Relaxed structures: amorphous Si62Na31Zr7 oxide

A learned potential made each cell by melting and quenching, and DFT then relaxed it at 0 K.

A cell of the glass, with its volume free (Na12O60Si24Zr3), relaxed in r2SCAN+rVV10:
99
Lattice="11.188 0 0 0 11.188 0 0 0 11.188" pbc="T T T"
O 2.039 0.042 0.064
Si 5.128 0.332 0.304
O 2.892 8.637 0.377
O 8.218 10.363 0.574
O 0.612 4.771 0.801
O 6.748 7.737 0.786
Si 2.77 10.06 1.005
O 6.252 1.192 1.067
Na 10.165 6.276 1.214
Na 1.872 6.773 1.275
O 4.231 10.724 1.43
O 11.169 8.294 1.6
Na 0.345 2.601 1.736
O 10.612 10.918 1.687
O 5.842 5.571 1.915
Si 8.985 10.902 1.867
O 8.514 1.234 2.214
Si 6.573 7.029 2.236
Si 0.281 9.636 2.343
O 1.865 10.088 2.403
Si 6.917 1.617 2.518
O 6.843 3.251 2.543
O 8.107 6.555 2.645
O 4.182 3.623 2.728
Si 5.654 4.28 2.898
O 2.769 5.861 3.102
O 8.603 9.863 3.058
O 5.855 7.857 3.367
O 1.46 3.534 3.487
Si 2.894 4.347 3.495
Na 5.365 10.082 3.469
O 10.23 5.458 3.624
O 6.287 0.915 3.769
Si 8.992 6.364 3.994
O 11.048 9.742 3.956
Na 3.872 7.24 4.334
Si 9.5 9.417 4.337
O 5.841 4.768 4.46
O 9.324 7.843 4.577
Na 2.028 9.943 4.737
Zr 0.291 4.421 4.943
O 3.34 4.2 5.097
O 8.049 5.834 5.235
Na 6.832 7.859 5.301
O 4.084 9.28 5.349
O 8.886 10.226 5.579
O 9.798 3.625 5.656
O 0.851 6.179 5.692
Si 6.773 4.985 5.75
Na 6.017 1.498 5.88
O 6.403 10.071 6.271
O 1.247 3.317 6.41
Si 2.834 3.419 6.411
O 7.269 3.577 6.409
O 3.587 1.943 6.521
O 0.905 8.733 6.471
O 1.854 11.102 6.646
Si 4.867 9.619 6.674
O 6.031 5.986 6.836
Si 7.937 9.845 6.842
Si 8.87 3.39 6.926
Si 0.897 7.163 6.956
O 8.092 8.283 7.154
Si 3.033 0.694 7.423
O 10.62 10.867 7.42
O 9.072 1.925 7.537
Si 0.841 10.066 7.484
O 4.289 10.85 7.583
O 3.396 4.267 7.675
O 5.025 8.319 7.679
O 2.277 6.779 7.79
O 10.825 6.964 7.92
O 9.011 4.575 8.066
O 8.134 10.83 8.1
Si 5.629 6.882 8.171
Si 9.55 0.544 8.309
Si 2.994 5.536 8.569
Zr 9.017 7.105 8.638
O 2.467 1.246 8.818
O 1.335 9.652 8.904
O 4.431 6.184 9.028
O 6.836 7.113 9.212
Na 3.128 8.54 9.4
O 10.945 3.83 9.656
Si 9.384 4.309 9.715
O 9.925 0.694 9.812
O 2.144 5.087 9.848
O 9.052 8.636 9.817
O 9.264 5.862 10.246
Si 2.573 1.344 10.426
O 8.256 3.478 10.418
Na 10.967 9.966 10.508
O 5.797 10.457 10.46
Si 1.043 4.133 10.619
Zr 7.27 9.054 10.619
O 4.172 1.409 10.738
Na 8.062 1.394 10.766
O 1.765 2.656 10.91
Na 6.912 5.259 10.967

A cell of the glass, with its volume free (Na12O60Si24Zr3), relaxed in r2SCAN+rVV10:
99
Lattice="11.1351 0 0 0 11.1351 0 0 0 11.1351" pbc="T T T"
O 3.998 6.067 0.027
O 5.293 9.735 0.007
O 0.454 0.239 0.106
O 8.41 6.09 0.271
O 2.9 8.545 0.386
O 3.776 2.259 0.535
O 9.037 1.15 0.636
O 10.71 4.963 0.674
Si 2.79 6.932 0.672
Na 0.529 9.082 0.792
Si 4.009 9.588 0.926
O 3.186 10.973 1.145
Si 9.699 6.086 1.339
O 10.175 7.568 1.481
Si 3.968 1.177 1.696
O 1.262 2.371 1.765
O 7.255 2.826 1.862
Na 3.544 4.393 1.85
O 5.478 0.639 1.97
Si 8.532 1.789 1.995
Na 8.589 9.05 1.973
O 2.812 6.668 2.266
O 4.454 9.011 2.39
O 9.335 5.327 2.765
O 7.965 0.533 2.907
O 9.639 2.601 2.863
O 6.946 7.979 2.905
O 3.354 1.699 3.129
O 5.382 4.379 3.095
Si 1.736 2.056 3.238
O 1.038 8.739 3.174
Si 6.375 0.519 3.331
Si 6.524 3.347 3.308
Si 5.726 8.741 3.479
Si 9.317 4.003 3.67
Zr 2.878 8.121 3.765
O 1.031 0.802 4.008
O 9.546 9.369 3.962
O 6.111 1.936 4.078
Na 6.769 6.101 4.095
O 6.078 10.26 4.065
O 7.782 3.916 4.211
O 1.659 3.331 4.276
Si 10.975 8.815 4.284
O 3.014 10.085 4.522
O 4.847 7.975 4.61
Na 9.532 0.241 4.92
O 10.307 3.947 4.945
O 10.935 7.342 5.054
Si 1.724 10.861 5.058
O 0.508 9.86 5.435
Si 0.686 3.809 5.491
Na 4.366 2.171 5.611
O 2.398 7.366 5.556
Na 8.264 8.582 5.728
O 1.141 5.222 6.092
Si 0.965 6.845 6.074
Na 4.617 9.82 6.216
O 2.242 0.622 6.348
O 7.102 6.679 6.274
O 5.721 0.596 6.42
Na 4.468 6.236 6.416
O 0.83 2.812 6.77
O 4.669 3.873 7.038
O 8.637 10.41 7.087
O 9.447 5.84 7.42
O 11.097 0.477 7.531
Si 1.295 1.377 7.459
Si 7.775 5.892 7.459
O 7.288 4.34 7.631
O 0.517 7.307 7.569
O 8.687 1.657 7.764
Si 9.541 0.285 7.946
Zr 6.802 0.623 7.891
Si 5.799 3.801 8.152
Na 2.562 4.17 8.183
Si 10.535 6.53 8.431
Na 9.559 3.541 8.497
O 3.383 6.203 8.459
O 6.194 10.002 8.746
O 2.077 1.661 8.825
O 6.085 2.339 8.838
O 7.541 6.543 8.937
O 0.063 5.245 9.191
O 5.428 4.811 9.447
Si 4.491 6.182 9.566
O 9.838 7.479 9.552
O 5.277 7.623 9.574
O 9.524 11.072 9.556
Si 6.096 8.954 9.945
O 10.79 2.325 10.139
Si 8.341 7.162 10.183
O 1.814 3.987 10.637
O 7.558 8.532 10.595
Si 10.227 0.898 10.664
Si 0.717 5.151 10.695
Zr 1.65 1.979 10.876
Na 5.856 3.122 11.018
O 1.416 6.58 11.043

A cell of the glass, with its volume free (Na12O60Si25Zr2), relaxed in r2SCAN+rVV10:
99
Lattice="11.1737 0 0 0 11.1737 0 0 0 11.1737" pbc="T T T"
O 5.405 4.601 0.17
O 6.216 9.527 0.236
Na 2.862 9.183 0.348
O 5.974 7.155 0.635
Na 2.536 1.906 0.765
O 11.158 10.183 0.782
O 7.817 5.248 0.935
Na 10.644 7.8 0.854
O 9.501 3.266 0.968
Si 6.239 5.63 1.083
Si 10.56 2.057 1.318
Na 1.326 4.832 1.292
O 1.627 7.452 1.273
O 4.961 2.414 1.393
Si 9.077 4.637 1.73
Si 6.08 9.909 1.779
O 6.455 0.334 1.88
O 10.276 5.684 1.89
O 0.689 2.588 2.041
O 9.803 0.811 2.132
O 4.565 9.603 2.302
Si 10.682 10.555 2.327
O 9.641 9.274 2.451
Si 5.72 1.627 2.572
O 5.874 5.476 2.661
O 3.346 6.087 2.746
Si 2.077 7.156 2.758
O 7.09 9.289 2.891
O 6.968 2.431 3.288
O 8.764 4.291 3.327
Si 8.484 8.739 3.469
O 0.528 10.724 3.504
O 4.617 1.205 3.614
Si 4.721 6.118 3.608
O 8.55 7.165 3.615
O 2.592 8.471 3.602
O 0.974 6.425 3.687
Si 4.131 8.984 3.774
Na 1.096 1.714 4.038
O 5.044 7.655 4.021
Na 8.105 0.398 4.084
Zr 10.25 6.139 4.095
Si 7.822 3.375 4.298
O 8.833 9.53 4.879
O 4.138 10.043 4.948
O 4.571 5.261 4.963
O 8.74 2.376 5.246
O 6.99 4.311 5.293
Na 1.738 9.939 5.387
O 10.262 4.791 5.502
Zr 4.521 0.789 5.591
O 10.462 7.569 5.584
O 6.623 0.365 5.784
O 2.504 1.203 5.842
O 4.888 2.802 5.864
Si 5.455 4.267 5.89
Si 9.653 8.827 6.126
O 0.632 2.942 6.312
O 10.814 9.793 6.803
Si 8.857 2.188 6.879
Si 10.891 4.225 6.861
Si 1.722 1.969 7.013
O 9.642 0.821 7.198
O 8.525 8.545 7.255
Si 6.585 0.644 7.379
O 5.588 4.906 7.396
Na 1.589 6.951 7.399
O 5.807 8.849 7.422
O 7.413 2.068 7.604
O 9.589 3.439 7.616
O 3.931 7.054 7.646
O 3.041 9.504 7.619
O 5.024 0.705 7.693
O 0.974 0.762 7.82
Si 10.803 11.057 7.828
O 0.402 5.132 7.933
Si 4.277 8.631 8.041
O 2.578 2.731 8.128
Si 7.262 9.09 8.105
O 7.389 10.723 8.313
Si 4.74 5.867 8.422
Na 3.295 0.213 8.936
Na 7.247 4 8.918
O 3.565 4.985 9.074
O 5.806 6.517 9.427
O 10.696 10.575 9.376
Si 2.92 3.566 9.505
O 7.357 8.42 9.569
Na 10.904 3.62 9.732
O 4.559 8.686 9.711
O 4.112 2.633 10.167
Si 5.961 8.026 10.393
O 6.768 2.436 10.51
O 1.961 0.019 10.639
Na 7.4 0.306 10.61
O 1.752 3.692 10.556
Si 0.386 11.147 10.686
O 10.844 1.439 10.979
Si 5.418 2.982 11.088

A cell of the glass, with its volume free (Na12O60Si24Zr3), relaxed in r2SCAN+rVV10:
99
Lattice="11.3541 0 0 0 11.3541 0 0 0 11.3541" pbc="T T T"
Si 5.11 0.51 0.207
Si 9.682 3.021 0.417
Na 1.746 0.53 0.653
Na 5.888 6.616 0.81
O 4.559 10.499 0.841
O 8.57 1.957 1
O 5.94 1.427 1.259
O 10.546 3.756 1.512
Na 1.568 8.653 1.662
O 4.427 8.057 1.901
Si 7.359 1.657 2.013
O 6.749 9.441 1.951
Si 5.077 9.486 2.007
O 0.095 10.635 1.974
O 7.269 5.462 2.104
Na 9.529 5.788 2.061
Na 1.086 4.614 2.394
O 0.273 6.638 2.744
O 7.706 0.347 2.898
O 7.292 2.892 3.056
O 9.232 9.589 3.123
Si 7.705 10.089 3.122
O 5.1 4.303 3.166
Si 6.743 4.455 3.189
Si 10.787 10.183 3.33
O 4.669 10.327 3.379
Na 4.314 6.603 3.5
O 2.766 4.897 4.023
O 0.278 8.927 4.027
O 3.364 2.265 4.113
Si 3.926 3.737 4.187
Si 0.178 7.287 4.188
O 10.858 11.347 4.445
O 6.912 9.687 4.508
Na 1.301 1.518 4.618
Na 8.84 2.737 4.738
O 7.211 4.854 4.713
Si 5.432 10.324 4.8
O 10.092 6.887 4.93
O 1.354 6.957 5.289
O 5.707 0.42 5.462
O 4.462 4.106 5.748
O 8.427 0.475 5.774
O 4.243 6.978 5.763
O 4.453 9.559 5.848
O 10.745 2.295 5.906
Zr 2.657 5.58 6.025
Na 1.547 9.326 6.054
Si 7.007 0.934 6.33
Na 4.011 1.808 6.319
O 6.863 2.529 6.25
Zr 10.351 0.255 6.391
O 10.052 4.71 6.426
Si 9.753 6.291 6.394
O 1.284 4.124 6.502
Zr 6.539 4.453 6.548
O 1.213 0.39 6.719
Si 4.771 8.186 6.68
Si 11.164 3.562 6.795
O 8.171 6.524 6.813
O 10.695 9.644 6.904
O 6.357 8.292 6.985
O 10.611 7.064 7.552
O 5.378 5.47 7.842
O 6.798 0.431 7.857
Si 7.528 7.641 7.863
O 2.618 6.051 8.022
Si 10.293 8.6 8.046
O 4.024 8.251 8.114
Si 1.811 0.219 8.197
O 7.815 4.288 8.183
O 9.934 0.838 8.334
O 8.683 8.677 8.302
O 3.245 0.959 8.356
O 11.085 3.209 8.416
O 1.903 9.969 8.495
O 5.211 2.299 8.943
Si 3.313 7.098 9.015
Si 6.453 1.263 9.186
Si 10.89 1.776 9.208
Na 1.249 4.747 9.201
O 6.944 7.004 9.24
Si 5.788 5.832 9.338
O 0.923 0.922 9.377
O 11.083 8.845 9.443
Si 3.667 2.108 9.515
O 7.613 2.222 9.75
O 2.778 3.362 9.657
Si 7.726 3.848 9.721
Si 1.327 9.155 9.808
O 2.126 7.732 9.911
O 4.452 6.475 10.043
O 6.088 0.162 10.314
O 6.407 4.684 10.313
O 10.542 2.02 10.769
O 8.957 4.118 10.752
O 3.811 1.301 10.978
O 1.386 9.923 11.156
Na 10.51 10.641 11.317

A cell of the glass, with its volume free (Na12O60Si24Zr3), relaxed in r2SCAN+rVV10:
99
Lattice="10.9999 0 0 0 10.9999 0 0 0 10.9999" pbc="T T T"
O 1.606 5.913 0.016
Si 8.733 4.375 0.058
Si 2.2 7.332 0.515
O 7.295 0.258 0.727
Si 5.716 0.445 0.655
Na 9.161 1.343 0.672
O 10.884 10.548 0.808
O 1.041 8.243 1.15
O 5.055 9.934 1.22
O 8.816 3.585 1.438
O 9.355 8.47 1.507
O 3.329 7.061 1.63
O 6.649 7.104 1.608
Si 10.773 9.144 1.716
Na 1.319 1.137 1.817
Na 7.316 9.329 1.988
O 5.05 1.151 2.09
O 0.208 4.237 2.504
O 10.198 1.764 2.635
Si 4.552 10.649 2.619
Si 9.895 3.302 2.663
Na 4.446 3.226 2.912
O 6.484 4.553 2.874
Si 6.398 6.224 2.933
O 3.004 10.522 2.968
O 2.23 2.758 3.127
Si 3.434 6.705 3.2
O 2.914 5.15 3.339
O 0.055 9.519 3.271
Si 1.42 4.412 3.634
O 5.024 6.642 3.614
O 5.562 10.14 3.816
O 8.987 3.802 3.961
O 7.694 6.25 3.985
Si 7.609 4.573 4.131
O 2.873 7.903 4.085
O 0.762 5.928 4.171
Na 9.876 0.472 4.334
Na 9.604 7.577 4.336
Zr 1.783 9.669 4.43
Si 1.894 2.111 4.601
O 1.101 0.704 4.653
O 1.161 3.527 5.066
O 7.684 10.72 5.347
O 3.301 1.824 5.399
Si 6.093 10.198 5.358
O 6.875 4.102 5.469
Si 0.978 6.585 5.618
O 0.892 8.208 5.658
O 3.029 10.171 5.992
O 6.052 8.779 6.083
O 5.326 0.391 6.189
O 2.342 6.034 6.328
Na 3.964 7.988 6.278
Si 3.7 0.589 6.39
O 10.605 6.179 6.405
O 8.711 8.472 6.359
O 4.546 4.591 6.565
Si 8.445 10.022 6.636
Si 6.134 4.625 6.821
O 9.882 10.806 6.848
O 6.58 6.094 7.239
Si 3.174 5.051 7.327
Na 10.749 8.538 7.529
O 9.162 4.369 7.605
O 0.342 1.8 7.729
O 8.598 1.819 7.779
Si 9.989 5.75 7.825
Zr 7.132 7.907 7.85
O 3.422 0.985 7.926
O 2.48 3.734 7.858
Si 9.99 0.991 7.98
O 6.639 3.536 7.967
O 7.599 10.049 8.023
Na 6.035 1.032 8.348
Si 8.215 3.298 8.313
O 9.028 6.882 8.419
O 5.044 8.218 8.519
O 3.546 6.02 8.562
O 0.328 5.495 8.738
Zr 1.936 2.115 8.848
Si 4.226 7.188 9.433
O 9.995 0.449 9.529
O 0.094 9.078 9.581
Na 3.644 10.233 9.681
O 8.497 3.24 9.913
O 1.604 0.399 10.032
O 7.301 7.934 10.079
Si 0.622 4.908 10.236
O 3.026 7.984 10.249
Na 8.242 9.972 10.199
Si 0.255 10.515 10.192
O 5.032 0.918 10.319
O 1.106 3.379 10.275
O 5.175 6.421 10.515
Na 9.762 7.435 10.506
O 10.131 5.153 10.892
O 7.533 5.41 10.929
Si 6.674 6.779 10.987

A cell of the glass, with its volume free (Na12O60Si24Zr3), relaxed in r2SCAN+rVV10:
99
Lattice="11.1764 0 0 0 11.1764 0 0 0 11.1764" pbc="T T T"
Na 0.325 2.286 0.027
O 5.219 6.017 0.018
O 5.695 0.329 0.229
Na 3.771 1.688 0.206
Na 8.88 3.754 0.155
O 6.192 8.933 0.353
O 1.788 0.701 0.505
Si 7.792 9.082 0.697
O 10.77 4.458 0.968
O 8.052 10.662 1.042
O 0.257 7.232 1.061
Si 0.282 8.817 1.161
Si 6.211 3.158 1.419
Si 6.803 0.413 1.467
O 6.868 4.656 1.541
O 7.299 1.967 1.572
O 1.704 9.419 1.63
Si 2.072 11.002 1.793
O 8.004 8.225 2.069
O 4.866 2.735 2.197
O 3.659 11.083 2.173
Na 5.793 6.944 2.312
O 10.355 9.276 2.291
Si 0.085 4.28 2.488
O 1.597 4.995 2.497
O 0.375 2.688 2.609
O 6.138 11.054 2.815
O 1.284 0.311 3.163
Si 9.125 8.738 3.191
O 9.866 0.939 3.466
Si 4.629 10.92 3.484
Si 0.235 1.443 3.618
O 3.963 5.638 3.558
Si 2.591 4.81 3.743
O 10.469 4.884 3.718
Si 4.514 2.686 3.822
O 2.992 3.249 3.968
O 8.493 9.961 4.089
O 4.484 1.171 4.331
O 9.465 7.613 4.268
O 4.394 9.66 4.376
O 5.54 3.746 4.48
O 6.261 6.411 4.516
Si 9.069 0.204 4.666
Si 5.16 5.342 4.735
Zr 10.854 6.4 5.07
O 0.461 1.824 5.18
O 1.83 5.261 5.159
O 7.931 1.172 5.268
Na 5.979 8.409 5.331
Na 2.457 9.52 5.611
O 0.737 7.928 5.834
O 10.168 10.96 5.83
O 4.273 5.331 6.129
Si 0.231 0.756 6.43
Na 9.034 8.943 6.437
Si 2.734 5.163 6.607
Si 7.072 1.043 6.683
O 6.905 10.571 6.711
Na 3.529 1.375 6.811
O 5.726 1.82 6.842
O 1.575 0.056 6.858
O 10.375 6.062 6.878
O 2.468 3.724 7.345
O 7.163 8.171 7.54
O 2.204 6.27 7.596
O 4.696 9.348 7.584
O 10.722 1.57 7.673
Zr 0.628 7.539 7.832
Si 6.358 9.493 7.802
O 8.081 1.462 7.922
Na 10.804 4.096 8.272
O 10.241 8.797 8.43
O 2.163 8.843 8.49
Si 9.476 1.385 8.753
Na 5.695 2.8 8.787
Na 8.526 6.805 8.756
Si 3.727 8.777 8.782
Si 2.768 3.542 8.999
O 4.363 7.335 9.137
O 3.35 2.076 9.188
O 3.969 4.678 9.302
O 6.486 10.216 9.272
Na 1.901 0.007 9.364
O 11.091 6.349 9.409
O 9.561 11.085 9.468
O 9.703 2.546 9.796
Si 9.911 9.553 9.809
O 1.479 3.945 9.902
O 7.648 5.271 10.134
Si 3.985 6.104 10.104
O 4.025 9.785 10.097
O 8.699 8.719 10.591
Si 5.54 10.103 10.566
O 2.66 6.391 10.926
O 11.129 9.525 10.887
O 5.838 3.39 11.002
Zr 0.788 5.727 10.986
Si 6.455 4.988 11.079
